Relaxed surfaces of LiAl3MgTiSi2O12 (P21)

Miller indices refer to the conventional cell with roughly a = 5.2 Å, b = 9.0 Å, c = 9.8 Å, beta = 109.3°. A slab's termination, or an adsorbate's site, needn't be the most stable one. Unless it was free, the lattice is the bulk crystal's, which may come from another functional.

A (001) slab (12 Al, 4 Li, 4 Mg, 48 O, 8 Si and 4 Ti atoms), relaxed in r2SCAN:
80
Lattice="5.233 0 0 0 9.0443 0 0 0 31.1829" pbc="T T F"
O 5.153 0.04 7.828
O 4.687 2.611 7.808
O 2.569 4.611 7.782
O 2.012 1.688 7.933
O 4.607 6.312 7.902
O 2.177 7.289 7.862
Li 3.15 9.038 7.979
Si 0.451 1.489 8.32
Al 3.084 3.049 8.259
Si 3.095 6.016 8.308
Al 0.509 7.511 8.289
O 0.408 1.471 10.021
O 3.02 5.998 10.02
O 3.147 3.105 10.078
O 0.552 7.621 10.091
O 3.271 8.992 10.146
O 0.645 4.482 10.199
Al 4.92 0.011 11.081
Mg 2.301 1.543 11.107
Ti 4.916 3.244 11.068
Al 2.299 4.529 11.082
Mg 4.904 6.061 11.09
Ti 2.296 7.749 11.1
O 3.941 4.469 11.995
O 1.341 8.989 11.978
O 1.414 3.108 12.103
O 4.056 7.656 12.105
O 4.206 1.45 12.166
O 1.586 6.006 12.16
Si 4.106 1.502 13.853
Al 1.465 3.009 13.913
Si 1.529 6.012 13.857
Al 4.115 7.564 13.908
O 2.583 1.759 14.226
O 5.2 6.227 14.224
O 5.025 2.751 14.349
O 2.066 4.576 14.362
O 2.504 7.164 14.377
O 4.625 0.092 14.456
Li 4.047 4.563 14.801
Li 5.119 0.041 16.382
O 4.541 4.614 16.727
O 1.867 0.054 16.82
O 1.429 2.641 16.806
O 4.141 7.273 16.834
O 3.966 1.705 16.959
O 1.35 6.281 16.957
Si 2.404 1.49 17.326
Al 5.051 3.041 17.275
Si 5.06 6.025 17.33
Al 2.468 7.531 17.27
O 2.346 1.484 19.022
O 4.96 5.973 19.017
O 5.11 3.133 19.078
O 2.519 7.631 19.08
O 2.592 4.466 19.205
O 5.225 8.991 19.188
Al 1.634 0.007 20.101
Mg 4.262 1.538 20.093
Ti 1.637 3.227 20.083
Al 4.246 4.533 20.102
Mg 1.632 6.065 20.076
Ti 4.25 7.767 20.115
O 0.662 4.47 21.037
O 3.287 9.004 20.984
O 3.381 3.099 21.092
O 0.786 7.627 21.105
O 0.912 1.476 21.163
O 3.524 5.993 21.162
Si 0.837 1.493 22.875
Al 3.423 2.988 22.894
Si 3.482 6.011 22.862
Al 0.849 7.572 22.924
Li 0.783 4.516 23.204
O 4.559 1.79 23.281
O 1.756 2.766 23.321
O 1.921 6.21 23.25
O 1.364 0.089 23.4
O 4.013 4.562 23.355
O 4.479 7.133 23.374

A (110) slab (18 Al, 6 Li, 6 Mg, 72 O, 12 Si and 6 Ti atoms), relaxed in r2SCAN with the first 40 atoms held:
120
Lattice="9.5928 0 0 -1.782 10.2961 0 0 0 27.3459" pbc="T T F"
O 2.938 1.157 11.672
O 2.027 6.309 11.702
Al 8.357 1.349 11.873
Al 7.433 6.534 11.883
O 7.223 4.813 12.001
O 6.228 9.944 12.043
Al 4.625 1.563 12.209
Al 3.701 6.699 12.245
O 0.438 1.593 12.496
O -0.473 6.764 12.516
O 4.537 3.214 12.628
O 3.645 8.412 12.604
Al 1.687 0.136 12.774
Al 0.778 5.285 12.774
O 7.364 2.344 12.875
O 6.456 7.441 13.012
O 2.045 3.868 13.209
O 1.146 8.994 13.207
Si 7.517 3.879 13.285
Si 6.611 9.031 13.324
O 4.834 0.529 13.589
O 4.047 5.633 13.581
O -0.464 4.139 13.747
Si 3.665 4.061 13.651
Si 2.759 9.24 13.677
O -1.362 9.298 13.727
Ti 0.78 2.445 14.322
Ti -0.098 7.59 14.317
O 1.967 1.071 14.377
O 1.063 6.222 14.374
Li 5.686 6.212 14.546
O 6.631 4.33 14.563
O 5.739 9.43 14.592
O 3.82 3.459 15.156
O 2.912 8.75 15.188
Li 4.589 1.504 15.355
O 9.213 1.654 15.44
O 8.308 6.798 15.441
Mg -0.089 5.116 15.674
Mg -1.01 10.258 15.662
O 2.703 8.612 7.301
O 3.67 3.486 7.357
O 8.828 2.38 7.597
O 7.948 7.437 7.64
Al -0.353 3.964 7.93
Al -1.334 9.044 8.043
Al 4.012 9.368 8.018
O 6.082 0.725 8.203
Al 4.909 4.238 8.193
O 1.268 4.241 8.253
O 5.259 5.884 8.337
O 0.307 9.339 8.316
O 7.137 10.225 8.378
Al 2.562 2.882 8.559
O 8.071 4.979 8.581
Al 1.664 8.026 8.575
Si 9.198 1.432 8.862
Si 8.334 6.539 8.931
O 3.723 1.488 9.095
O 2.858 6.646 9.113
O 1.249 1.651 9.178
O 5.832 3.166 9.18
O 0.39 6.763 9.193
O 4.864 8.412 9.155
Si 5.357 1.614 9.323
Si 4.494 6.846 9.378
Ti 2.571 0.087 9.97
Ti 1.714 5.248 9.972
O 2.888 3.856 10.08
O 1.986 8.999 10.099
O 8.399 1.9 10.184
O 7.558 7.028 10.222
Li 7.253 3.764 10.352
O 5.632 1.076 10.832
O 4.764 6.446 10.902
O 0.51 4.449 11.094
Li 4.604 9.425 11.135
O -0.392 9.603 11.105
Mg 1.748 2.807 11.476
Mg 0.817 7.95 11.47
O 1.228 3.536 15.915
O 0.295 8.666 15.97
Al 5.771 8.897 16.249
Al 6.633 3.719 16.271
O 5.521 7.157 16.306
O 6.215 2.015 16.45
Al 2.889 3.848 16.616
Al 1.949 8.979 16.62
O 8.321 3.95 16.851
O 7.436 9.104 16.876
Al -0.092 2.476 17.084
Al -0.975 7.63 17.079
O 3.71 0.341 17.15
O 1.199 1.077 17.243
O 5.601 4.729 17.249
O 0.337 6.267 17.234
O 4.729 9.787 17.349
O 2.792 5.349 17.464
Si 5.862 6.266 17.642
Si 6.668 1.076 17.73
Si 2.666 1.209 18.037
O 8.313 1.412 18.025
O 3.114 2.752 17.97
O 7.509 6.409 18.013
O 2.314 7.89 17.964
Si 1.735 6.38 18.096
O 0.427 3.355 18.589
Ti -0.541 4.885 18.731
O -0.663 8.382 18.723
Li 4.044 8.44 18.657
Ti -1.321 10.069 18.786
O 5.294 7.051 18.947
O 6.061 1.514 19.138
Li 2.119 3.947 19.231
O 2.087 0.621 19.435
O 1.123 5.746 19.477
Mg 7.051 7.765 19.534
Mg 7.629 2.445 19.692
O 7.939 4.336 19.952
O 7.051 9.691 19.973

A (021) slab (18 Al, 6 Li, 6 Mg, 72 O, 12 Si and 6 Ti atoms), relaxed in r2SCAN with the first 48 atoms held:
120
Lattice="5.233 0 0 1.3003 20.1793 0 0 0 27.1013" pbc="T T F"
Al 2.945 8.095 11.307
Al 3.588 18.17 11.314
Si 3.096 1.144 11.405
Si 3.707 11.225 11.393
O 5.267 11.659 11.415
O 4.62 1.594 11.464
O 4.59 7.266 11.657
O 5.237 17.345 11.666
O 3.656 9.705 12.145
O 4.298 19.796 12.124
O 2.73 12.203 12.191
O 2.177 2.148 12.297
Al 0.504 1.876 12.722
Mg 5.559 8.761 12.689
Mg 6.207 18.879 12.674
Al 1.118 11.958 12.756
O 3.367 15.27 12.819
O 2.654 5.117 12.889
Li 5.346 14.856 13.012
O 2.236 7.771 13.094
O 2.877 17.879 13.105
O 0.556 0.3 13.624
O 1.172 10.386 13.637
Li 3.154 3.376 13.71
O 5.133 2.973 13.925
Si 2.137 6.282 13.887
O 5.845 13.158 13.917
Si 2.826 16.367 13.873
Ti 2.946 9.542 14.199
O 1.266 16.125 14.234
Ti 3.587 19.623 14.204
O 0.613 6.06 14.284
O 4.678 8.565 14.539
O 5.361 18.667 14.544
O 3.263 0.808 14.899
O 3.909 10.885 14.901
O 3.803 16.421 15.135
O 3.056 6.396 15.226
Al 4.911 0.033 15.349
Al 4.729 6.899 15.262
Al 5.415 17.021 15.277
Si 0.44 3.162 15.435
Al 5.555 10.107 15.357
Si 1.13 13.26 15.447
O 2 3.596 15.457
O 2.653 13.71 15.507
O 1.97 9.282 15.709
O 2.624 19.382 15.7
O 3.397 19.934 7.432
O 2.589 9.372 7.813
Si 2.059 19.254 7.854
O 6.039 20.161 7.905
O 2.033 17.709 8.134
O 1.019 7.485 8.39
O 5.494 10.226 8.444
Mg 2.91 6.887 8.637
Si 1.306 9.058 8.749
Al 4.548 20.003 8.747
O 5.339 3.119 8.755
Al 3.875 9.864 8.837
O 0.882 13.396 8.805
Mg 3.642 16.686 8.812
O 4.395 5.699 8.975
Li 1.798 2.61 9.138
O 5.408 15.951 9.167
Li 1.292 11.793 9.385
Si 4.623 4.174 9.642
O 3.951 8.256 9.638
O 4.497 18.437 9.561
Si 5.423 14.365 9.798
O 2.641 1.014 9.857
O 3.159 11.034 9.888
O 3.108 3.85 10.204
Ti 5.459 6.846 10.156
O 3.857 14.143 10.159
Ti 6.218 17.397 10.19
O 1.407 8.863 10.459
O 2.15 6.516 10.58
O 2.73 16.577 10.555
O 1.958 18.92 10.782
O 0.397 4.751 10.858
Al 2.133 4.862 11.24
O 1.025 14.546 11.239
Al 2.746 14.852 11.247
O 0.38 1.659 16.166
O 4.82 4.275 16.236
O 1.03 11.742 16.156
O 5.51 14.37 16.276
Mg 2.261 0.774 16.726
Al 3.156 4.06 16.676
Mg 2.906 10.877 16.709
Al 3.841 14.121 16.659
O 5.16 7.059 16.957
O 5.84 17.18 16.961
O 4.716 9.711 17.15
O 5.368 19.823 17.158
O 3.266 2.354 17.378
O 3.942 12.422 17.387
Li 0.801 5.425 17.765
Li 1.42 15.325 17.758
Si 4.647 8.247 17.938
Si 5.308 18.35 17.949
O 2.56 4.65 18.191
O 3.275 14.737 18.19
Ti 4.836 1.664 18.437
Ti 5.513 11.772 18.437
O 1.206 0.493 18.498
O 3.182 7.963 18.517
O 1.859 10.586 18.502
O 3.834 18.066 18.506
O 0.683 2.983 18.886
Al 2.437 3.007 18.886
Al 1.887 8.943 18.871
O 1.367 13.099 18.869
Al 3.126 13.107 18.887
Al 2.543 19.034 18.898
O 5.633 8.252 19.228
O 6.273 18.377 19.252
O 3.611 1.963 19.742
O 4.3 12.072 19.754

A (021) slab (30 Al, 10 Li, 10 Mg, 120 O, 20 Si and 10 Ti atoms), relaxed in r2SCAN with the first 48 atoms held:
200
Lattice="5.233 0 0 1.3003 20.1793 0 0 0 35.1863" pbc="T T F"
Al 4.911 0.033 15.349
Si 0.44 3.162 15.435
Al 5.555 10.107 15.357
Si 1.13 13.26 15.447
O 2 3.596 15.457
O 2.653 13.71 15.507
O 1.97 9.282 15.709
O 2.624 19.382 15.7
O 0.39 1.642 16.188
O 4.697 4.141 16.233
O 1.031 11.733 16.166
O 5.444 14.264 16.34
Mg 2.293 0.698 16.731
Mg 2.94 10.817 16.717
Al 3.085 3.896 16.799
Al 3.77 13.992 16.764
O 5.333 7.207 16.861
O 5.921 17.233 16.932
Li 2.079 6.793 17.055
O 4.843 9.816 17.148
O 5.502 19.888 17.136
O 3.139 2.323 17.679
O 3.822 12.417 17.666
Li 1.187 15.492 17.752
Si 4.793 8.304 17.916
Si 5.403 18.398 17.93
O 2.579 5.095 17.959
O 3.167 15.09 17.968
Ti 4.913 1.479 18.242
Ti 5.553 11.56 18.247
O 3.233 8.062 18.277
O 3.88 18.177 18.326
O 1.411 0.502 18.581
O 2.094 10.604 18.586
O 0.643 2.822 18.944
O 1.296 12.925 18.941
O 5.769 8.358 19.177
Al 2.148 8.958 19.319
O 6.323 18.513 19.268
Al 2.763 19.015 19.304
Al 2.288 2.045 19.399
Al 2.945 12.149 19.392
Si 3.096 5.197 19.49
O 4.62 5.648 19.549
Si 3.707 15.279 19.478
O 5.267 15.712 19.5
O 4.59 11.319 19.742
O 3.937 1.22 19.751
O 3.345 19.813 7.479
O 2.652 9.314 7.862
Si 2.008 19.132 7.903
O 5.985 20.035 7.914
O 1.981 17.589 8.183
O 1.072 7.427 8.426
O 5.548 10.167 8.449
O 5.403 3.102 8.742
Mg 2.965 6.842 8.664
Si 1.354 8.996 8.78
O 6.073 13.374 8.803
Al 4.508 19.906 8.777
Al 3.934 9.819 8.889
Mg 3.57 16.599 8.882
O 4.458 5.682 8.99
Li 1.851 2.563 9.108
Li 1.473 11.785 9.087
O 5.347 15.9 9.229
Si 4.667 4.144 9.627
O 4.439 18.357 9.632
O 4.019 8.213 9.7
O 2.667 0.972 9.85
Si 5.376 14.307 9.826
O 3.193 11.034 9.872
O 3.147 3.81 10.16
Ti 5.528 6.789 10.221
O 3.804 14.09 10.163
Ti 6.15 17.297 10.292
O 1.455 8.806 10.479
O 2.222 6.445 10.593
O 2.668 16.507 10.637
O 1.895 18.869 10.774
O 0.422 4.729 10.86
Al 2.16 4.765 11.237
Al 3.044 8.03 11.315
O 0.973 14.492 11.268
Al 2.708 14.75 11.308
Al 3.527 18.151 11.339
Si 3.084 1.146 11.406
Si 3.686 11.26 11.397
O 4.597 1.62 11.507
O 5.233 11.655 11.463
O 4.698 7.234 11.775
O 5.177 17.332 11.793
O 3.622 9.716 12.128
O 2.703 12.286 12.142
O 4.258 19.811 12.13
O 2.103 2.186 12.201
Mg 5.59 8.818 12.594
Mg 6.2 18.889 12.643
Al 1.105 11.98 12.748
Al 0.487 1.826 12.766
O 2.607 5.039 12.896
O 3.349 15.197 12.867
O 2.216 7.754 13.015
Li 5.319 14.853 13.04
O 2.841 17.862 13.107
O 0.555 0.275 13.627
O 1.202 10.389 13.608
Li 3.154 3.375 13.779
O 5.139 2.978 13.92
Si 2.129 6.27 13.85
O 5.838 13.157 13.924
Si 2.811 16.336 13.878
Ti 2.958 9.535 14.203
O 1.255 16.105 14.247
Ti 3.602 19.575 14.222
O 0.624 6.048 14.294
O 4.699 8.579 14.507
O 5.363 18.661 14.543
O 3.259 0.804 14.877
O 3.908 10.886 14.888
O 3.792 16.44 15.131
O 3.073 6.42 15.164
Al 4.745 6.921 15.247
Al 5.412 17.008 15.284
O 2.996 3.67 20.201
O 3.655 13.759 20.226
O 2.722 16.266 20.254
O 2.162 6.204 20.358
Mg 4.893 2.753 20.801
Al 0.495 5.927 20.817
Mg 5.539 12.808 20.824
Al 1.116 16.003 20.834
O 2.666 9.176 20.942
O 3.382 19.354 20.888
Li 5.348 18.927 21.026
O 1.618 1.759 21.228
O 2.315 11.821 21.228
O 0.547 4.36 21.728
Li 3.168 7.381 21.657
O 1.159 14.442 21.732
O 5.812 17.262 21.903
Si 1.517 0.24 21.955
O 5.116 7.097 21.958
Si 2.212 10.32 21.985
O 5.179 0.08 22.266
Ti 2.284 3.523 22.34
Ti 2.923 13.627 22.34
O 0.702 10.234 22.444
O 4.021 2.535 22.665
O 4.649 12.637 22.694
O 3.277 4.903 22.909
O 3.903 14.991 22.923
O 2.477 0.188 23.277
O 2.109 7.741 23.273
O 3.21 10.199 23.295
O 2.69 17.912 23.327
Al 4.104 0.885 23.396
Si 0.553 7.321 23.416
Al 4.786 11.011 23.442
Si 1.174 17.44 23.401
Al 4.904 4.176 23.501
Al 5.528 14.271 23.509
O 1.321 3.343 23.864
O 1.946 13.449 23.868
O 0.461 5.842 24.198
O 1.061 15.956 24.175
O 5.575 18.587 24.209
O 4.992 8.449 24.264
Al 3.233 8.494 24.424
Al 3.841 18.529 24.455
Mg 2.31 5.018 24.78
Mg 2.923 15.134 24.76
O 4.477 1.137 25.076
O 5.098 11.249 25.139
O 4.073 3.817 25.187
O 4.701 13.935 25.215
O 3.343 6.635 25.297
O 3.961 16.739 25.303
Li 0.744 9.436 25.849
Li 1.376 19.506 25.834
Si 3.997 2.37 26.025
O 2.654 9.004 25.984
O 3.298 19.096 26.017
Si 4.623 12.496 26.069
Ti 4.925 6.069 26.413
Ti 5.538 16.161 26.406
O 2.527 2.172 26.615
O 1.204 4.806 26.566
O 1.838 14.928 26.555
Al 2.556 7.407 26.735
O 3.154 12.292 26.664
O 0.798 7.399 26.797
O 1.405 17.504 26.774
Al 3.168 17.498 26.756
Al 1.227 3.157 26.938
Al 1.857 13.288 26.96
O 4.99 2.436 27.298
O 5.617 12.584 27.341
O 3.712 6.44 27.696
O 4.329 16.519 27.699

A (11-1) slab (18 Al, 6 Li, 6 Mg, 72 O, 12 Si and 6 Ti atoms), relaxed in r2SCAN with the first 46 atoms held:
120
Lattice="9.2313 0 0 1.1147 10.3895 0 0 0 28.0439" pbc="T T F"
O 6.359 0.164 11.71
O 6.903 5.34 11.714
Al 5.444 1.884 11.801
Al 6.016 7.074 11.792
O 4.642 3.65 12.035
O 5.201 8.819 12.009
Al 2.859 3.903 12.277
Al 3.431 9.054 12.257
O 2.299 2.294 12.617
Li 10.029 7.5 12.613
O 9.783 9.597 12.637
O 9.263 4.543 12.662
O 2.784 7.498 12.704
O 6.673 2.632 13.005
O 7.242 7.82 13.001
O 4.557 1.057 13.327
O 5.102 6.265 13.312
Ti 6.013 4.258 13.383
Ti 6.562 9.458 13.393
O 3.312 10.223 13.521
Si 2.911 1.252 13.689
O 2.793 4.977 13.654
Si 3.475 6.453 13.73
Al 9.145 5.023 14.316
Al 9.716 10.223 14.268
O 9.144 1.426 14.545
O 9.701 6.67 14.52
O 7.375 5.114 14.644
O 7.934 10.301 14.609
Mg 6.025 1.803 14.775
Mg 6.55 7 14.779
O 5.333 3.749 14.989
O 5.902 8.944 14.981
O 2.874 1.855 15.191
O 3.432 7.003 15.221
O 0.56 3.837 15.419
Li 2.547 3.917 15.463
O 1.045 9.102 15.471
Si 9.101 2.42 15.784
Si 9.665 7.646 15.811
O 7.474 2.681 16.161
O 8.018 7.856 16.165
Al 7.131 9.59 16.243
Al 6.559 4.4 16.252
O 5.201 0.946 16.46
O 5.756 6.167 16.486
O 1.996 1.361 6.644
Al 3.245 0.497 7.348
O 4.855 1.084 7.547
O 4.762 6.987 7.713
Al 0.741 1.618 7.848
O 8.408 2.347 8.1
Li 8.327 4.928 8.252
O 8.08 6.939 8.28
O 2.401 5.243 8.364
O 0.654 0.003 8.489
Ti 6.237 6.611 8.645
O 4.279 9.678 8.617
O 6.442 4.87 8.672
Al 3.477 6.561 8.858
Ti 5.112 2.094 8.995
O 1.652 2.572 9.11
O 4.077 3.534 9.167
O 2.401 7.859 9.222
Si 2.452 3.959 9.307
Si 2.731 9.412 9.255
Al 8.177 2.57 9.797
Al 8.525 7.722 9.773
O 8.709 4.201 10.107
O 9.112 9.295 10.088
O 6.752 7.857 10.23
Mg 5.647 9.578 10.191
O 6.432 2.606 10.271
Mg 5.489 4.518 10.345
O 4.755 6.352 10.272
O 4.408 1.167 10.394
O 2.272 4.484 10.814
O 2.966 9.88 10.811
O 8.696 1.321 10.944
Li 1.416 1.447 10.959
O 9.133 6.657 11.053
Si 9.086 10.303 11.317
Si 8.581 5.176 11.36
Al 3.454 1.163 16.663
Al 3.98 6.458 16.727
Li 2.061 10.059 16.695
O 0.746 1.659 16.916
O 3.364 4.837 17.027
O 1.002 7.226 17.274
O 3.836 10.111 17.308
O 8.257 10.291 17.47
O 6.055 8.763 17.559
O 5.618 3.521 17.703
Ti 6.729 1.552 17.779
O 3.156 2.405 17.947
O 7.819 5.145 17.87
Ti 6.96 7.035 18.007
Si 3.985 3.822 18.109
O 3.766 7.561 18.097
Si 4.541 8.991 18.266
Al 1.357 2.189 18.477
O 0.856 3.797 18.746
O 8.494 1.504 18.867
Al 9.726 7.678 18.911
O 8.026 8.148 19.033
Si 8.906 4.769 19.123
O 5.974 6.494 19.334
Mg 6.086 4.586 19.456
O 1.22 9.17 19.529
Mg 6.878 9.704 19.474
O 6.105 1.446 19.562
O 4.141 4.448 19.568
O 9.499 6.118 19.745
Li 4.072 6.428 19.658
O 4.986 9.423 19.723
O 1.522 1.039 19.774
Si 0.105 0.325 19.934
O 7.791 3.859 20.136
Al 7.62 2.083 20.314
O 8.409 0.806 21.208

A (100) slab (18 Al, 6 Li, 6 Mg, 72 O, 12 Si and 6 Ti atoms), relaxed in r2SCAN:
120
Lattice="9.0443 0 0 0 9.5928 0 0 0 29.4804" pbc="T T F"
O 2.21 7.388 7.352
O 4.438 0.111 7.506
Li 8.995 7.173 7.612
O 7.153 7.241 7.722
O 8.85 4.599 7.835
O 3.151 4.36 7.994
Al 3.345 8.498 8.106
O 5.939 2.42 8.215
Al 2.894 6.078 8.261
O 5.978 4.867 8.353
O 4.453 6.992 8.523
Si 5.102 1.027 8.63
Mg 1.392 3.641 8.591
Ti 7.651 3.611 8.57
Si 6.087 6.538 8.608
Al 4.636 3.69 8.715
O 8.934 2.379 9.136
O 3.785 1.968 9.194
O 2.6 9.105 9.56
O 6.022 0.213 9.659
O 1.937 6.083 9.714
O 8.999 9.062 10.121
O 6.439 6.6 10.211
O 4.528 3.88 10.54
O 7.614 3.959 10.519
Si 1.454 9.317 10.644
O 1.486 3.789 10.699
Al 7.39 9.424 10.68
Ti 3.322 2.499 11.024
Al 0.029 2.578 10.974
Si 1.549 5.432 11.115
O 1.542 1.34 11.212
Al 7.476 5.631 11.218
Mg 6.1 2.848 11.305
O 7.599 1.464 11.48
Li 4.814 6.362 11.49
O 0.097 5.965 11.634
O 4.584 1.471 11.728
O 1.734 8.466 12.013
O 7.241 8.414 12.145
O 2.703 5.594 12.238
O 6.329 5.404 12.514
O 4.647 8.048 12.546
Li 0.042 7.645 12.831
O 9.039 2.864 12.852
O 3.141 2.952 13.03
Al 3.052 8.385 13.154
Si 6.051 8.462 13.246
O 6.042 2.973 13.331
Mg 1.582 1.703 13.469
Ti 7.798 1.715 13.48
Al 4.554 1.724 13.56
Al 3.008 4.655 13.692
O 6.004 0.458 13.814
O 3.158 0.433 13.928
Si 6.036 4.587 13.868
O 9.018 0.493 14.025
O 2.637 7.315 14.446
O 4.567 4.865 14.458
O 6.339 7.542 14.514
O 1.817 4.504 14.915
O 7.159 4.731 14.984
O 0.045 7.181 14.971
O 4.496 1.96 15.405
O 7.681 2.02 15.501
O 1.482 1.995 15.616
Si 1.514 7.459 15.562
Al 7.53 7.391 15.738
Al 0.032 0.729 15.869
Ti 3.276 0.738 15.95
Mg 6.104 0.75 15.961
O 1.52 9.073 16.098
Si 1.529 3.584 16.183
Al 7.574 3.661 16.275
O 7.663 9.094 16.4
Li 4.564 4.401 16.598
O 4.517 9.182 16.578
O 0.125 3.998 16.884
O 1.807 6.642 16.915
O 7.225 6.452 17.191
O 2.719 3.632 17.284
O 6.256 3.58 17.416
O 0.062 0.983 17.701
O 4.619 6.081 17.796
O 3.077 0.99 17.949
Li 0.292 5.684 17.939
Mg 1.578 9.198 18.124
O 6.064 1.113 18.217
Al 2.954 6.415 18.212
Si 6.071 6.614 18.315
Ti 7.844 9.547 18.405
Al 4.551 9.468 18.456
Al 2.868 2.622 18.75
O 6.008 8.257 18.73
Si 5.976 2.729 18.786
O 3.092 8.087 18.911
O 0.006 8.166 18.89
O 1.917 5.446 19.219
O 4.477 2.984 19.308
O 6.46 5.963 19.716
O 1.499 2.24 19.771
O 7.122 2.941 19.87
O 8.307 0.485 20.235
O 4.412 0.074 20.293
Al 0.114 8.356 20.714
Si 0.58 1.426 20.799
Si 1.565 5.508 20.821
Mg 5.914 8.405 20.839
O 8.975 5.054 20.907
Ti 3.129 8.435 20.86
O 1.456 7.179 21.076
O 1.417 0.034 21.215
Al 7.416 5.968 21.168
Al 7.867 3.548 21.324
O 7.673 7.686 21.435
O 4.328 7.447 21.594
O 2.631 4.805 21.708
Li 4.473 4.873 21.818
O 8.96 2.343 21.923
O 6.732 4.658 22.077
